Relaxed surfaces of KSc2Te4 (R-3m)

Miller indices refer to the conventional cell with roughly a = 8.1 Å, c = 26.4 Å. A slab's termination, or an adsorbate's site, needn't be the most stable one. Unless it was free, the lattice is the bulk crystal's, which may come from another functional.

A (0001) slab (4 K, 8 Sc and 16 Te atoms), relaxed in r2SCAN:
28
Lattice="8.1142 0 0 -4.0571 7.0271 0 0 0 33.2393" pbc="T T F"
K 0 0 8.138
Te 2.059 1.189 10.477
Te 6.056 1.189 10.477
Te 4.057 4.65 10.477
Te 0 4.685 10.466
Sc 0 0 12.206
Sc -2.027 3.514 12.228
Sc 2.027 3.514 12.228
Sc 0 7.026 12.228
Te 0 2.325 13.959
Te 4.057 2.342 13.984
Te -2.044 5.865 13.959
Te 2.044 5.865 13.959
K 0 4.685 16.582
K 0 0 16.657
Te 4.057 2.342 19.255
Te 0 2.36 19.28
Te -2.014 5.847 19.28
Te 2.014 5.847 19.28
Sc 2.027 1.171 21.011
Sc 6.087 1.171 21.011
Sc 0 4.685 21.033
Sc 4.057 4.686 21.011
Te 0 0 22.774
Te 4.057 0.035 22.762
Te 2.059 3.496 22.762
Te 6.056 3.496 22.762
K 0 4.685 25.101

A (0001) slab (4 K, 8 Sc and 16 Te atoms), relaxed in r2SCAN with the first 10 atoms held:
28
Lattice="8.1142 0 0 -4.0571 7.0271 0 0 0 30.5633" pbc="T T F"
K 0 4.685 13.922
K 0 0 13.966
Te 0 2.35 16.611
Te 4.057 2.342 16.598
Te -2.022 5.852 16.611
Te 2.022 5.852 16.611
Sc 2.029 1.171 18.352
Sc 6.086 1.171 18.352
Sc 0 4.685 18.352
Sc 4.057 4.685 18.352
Te 2.029 1.172 7.807
Te 6.085 1.172 7.807
Te 0 4.685 7.831
Te 4.057 4.684 7.807
Sc 0 0 9.543
Sc 4.057 0.018 9.565
Sc 2.044 3.504 9.565
Sc 6.07 3.504 9.565
Te 0 2.333 11.309
Te 4.057 2.342 11.342
Te -2.037 5.861 11.309
Te 2.037 5.861 11.309
Te 0 0 20.135
Te -2.018 3.52 20.089
Te 2.018 3.52 20.089
Te 0 7.015 20.089
K 4.057 2.342 22.28
K 0 4.685 22.352
